Relaxed structures: Fm-3m Ir(100) on I41/a CaWO4(001)

4 cells of Ir(100) on 1 of CaWO4(001), with [01-1] along [100]; the film is strained by −3.7% and −3.7% in the plane and +2.7% along its normal. The learned potential PET-MAD placed the film on the substrate, for up to three pairs of terminations. DFT then relaxed up to 6 Å on each side of the interface, with the rest of the substrate held and the rest of the film rigid, and the same atoms of each slab alone.

The interface (7 Ca, 28 Ir, 28 O and 7 W atoms), relaxed in r2SCAN+rVV10:
70
Lattice="5.2217 0 0 0 5.2217 0 0 0 46.08" pbc="T T F"
O 4.329 1.166 6.79
O 0.888 4.069 6.79
W 5.217 0.004 7.775
Ca 2.607 2.612 7.799
O 1.287 0.911 8.677
O 3.929 4.314 8.674
O 3.968 1.751 9.588
O 1.252 3.473 9.591
Ca 2.609 0.001 10.529
W 5.221 2.611 10.537
O 0.816 1.363 11.516
O 4.404 3.86 11.517
O 3.429 1.351 12.402
O 1.793 3.87 12.402
Ca 0 0 13.38
W 2.611 2.611 13.38
O 1.351 1.793 14.358
O 3.87 3.429 14.358
O 3.87 0.818 15.216
O 1.351 4.404 15.216
W 2.611 0 16.194
Ca 0 2.611 16.194
O 1.793 1.26 17.172
O 3.429 3.962 17.172
O 4.404 1.26 18.031
O 0.818 3.962 18.031
W 0 0 19.009
Ca 2.611 2.611 19.009
O 1.26 0.818 19.987
O 3.962 4.404 19.987
O 3.928 1.778 20.837
O 1.299 3.436 20.846
W 0.001 2.604 21.761
Ca 2.612 5.215 21.876
O 0.784 1.341 22.742
O 4.435 3.869 22.732
O 3.383 1.325 23.844
O 1.822 3.839 23.89
Ca 5.219 0.008 24.535
W 2.625 2.58 24.877
O 4.113 3.514 25.444
O 1.2 1.619 25.565
Ir 3.576 3.55 27.404
Ir 0.981 0.977 27.489
Ir 3.595 0.953 27.584
Ir 0.982 3.607 27.607
Ir 2.297 4.888 29.446
Ir 4.909 4.9 29.446
Ir 2.307 2.288 29.456
Ir 4.905 2.285 29.463
Ir 0.984 0.975 31.435
Ir 3.596 0.966 31.436
Ir 3.599 3.578 31.435
Ir 0.989 3.588 31.45
Ir 2.288 2.275 33.417
Ir 4.899 2.275 33.417
Ir 2.288 4.885 33.417
Ir 4.899 4.885 33.417
Ir 0.984 0.968 35.392
Ir 3.595 0.968 35.392
Ir 0.984 3.578 35.392
Ir 3.595 3.578 35.392
Ir 2.291 2.271 37.358
Ir 4.902 2.271 37.358
Ir 2.291 4.882 37.358
Ir 4.902 4.882 37.358
Ir 0.988 0.964 39.263
Ir 3.599 0.964 39.263
Ir 0.988 3.575 39.263
Ir 3.599 3.575 39.263

The slab of I41/a CaWO4(001) alone (7 Ca, 28 O and 7 W atoms), relaxed in r2SCAN+rVV10:
42
Lattice="5.2217 0 0 0 5.2217 0 0 0 32" pbc="T T F"
O 4.329 1.166 6.596
O 0.888 4.069 6.595
W 5.217 0.004 7.58
Ca 2.607 2.612 7.604
O 1.287 0.911 8.482
O 3.929 4.314 8.48
O 3.968 1.751 9.394
O 1.252 3.473 9.396
Ca 2.609 0.001 10.335
W 5.221 2.611 10.343
O 0.816 1.363 11.322
O 4.404 3.86 11.322
O 3.429 1.351 12.207
O 1.793 3.87 12.207
Ca 0 0 13.185
W 2.611 2.611 13.185
O 1.351 1.793 14.163
O 3.87 3.429 14.163
O 3.87 0.818 15.022
O 1.351 4.404 15.022
W 2.611 0 16
Ca 0 2.611 16
O 1.793 1.26 16.977
O 3.429 3.962 16.977
O 4.404 1.26 17.836
O 0.818 3.962 17.836
W 0 0 18.814
Ca 2.611 2.611 18.814
O 1.26 0.818 19.792
O 3.962 4.404 19.792
O 3.984 1.789 20.666
O 1.238 3.432 20.666
Ca 2.611 0 21.643
W 0 2.611 21.655
O 0.876 1.363 22.605
O 4.346 3.858 22.605
O 3.532 1.322 23.482
O 1.689 3.897 23.482
W 2.61 2.61 24.38
Ca 0 5.221 24.38
O 1.465 1.727 25.384
O 3.756 3.493 25.384

The strained slab of Fm-3m Ir(100) alone (28 Ir atoms), relaxed in r2SCAN+rVV10:
28
Lattice="5.2217 0 0 0 5.2217 0 0 0 25.6" pbc="T T F"
Ir 0.978 0.932 6.933
Ir 3.589 0.932 6.933
Ir 0.978 3.543 6.933
Ir 3.589 3.543 6.933
Ir 2.284 2.237 8.837
Ir 4.894 2.237 8.837
Ir 2.284 4.848 8.837
Ir 4.895 4.848 8.837
Ir 0.978 0.932 10.818
Ir 3.589 0.932 10.818
Ir 0.978 3.542 10.818
Ir 3.589 3.542 10.818
Ir 2.283 2.237 12.8
Ir 4.894 2.237 12.8
Ir 2.283 4.848 12.8
Ir 4.894 4.848 12.8
Ir 0.979 0.931 14.775
Ir 3.59 0.931 14.775
Ir 0.979 3.541 14.775
Ir 3.59 3.541 14.775
Ir 2.286 2.234 16.742
Ir 4.897 2.234 16.742
Ir 2.286 4.845 16.742
Ir 4.897 4.845 16.742
Ir 0.983 0.927 18.646
Ir 3.594 0.927 18.646
Ir 0.983 3.538 18.646
Ir 3.594 3.538 18.646
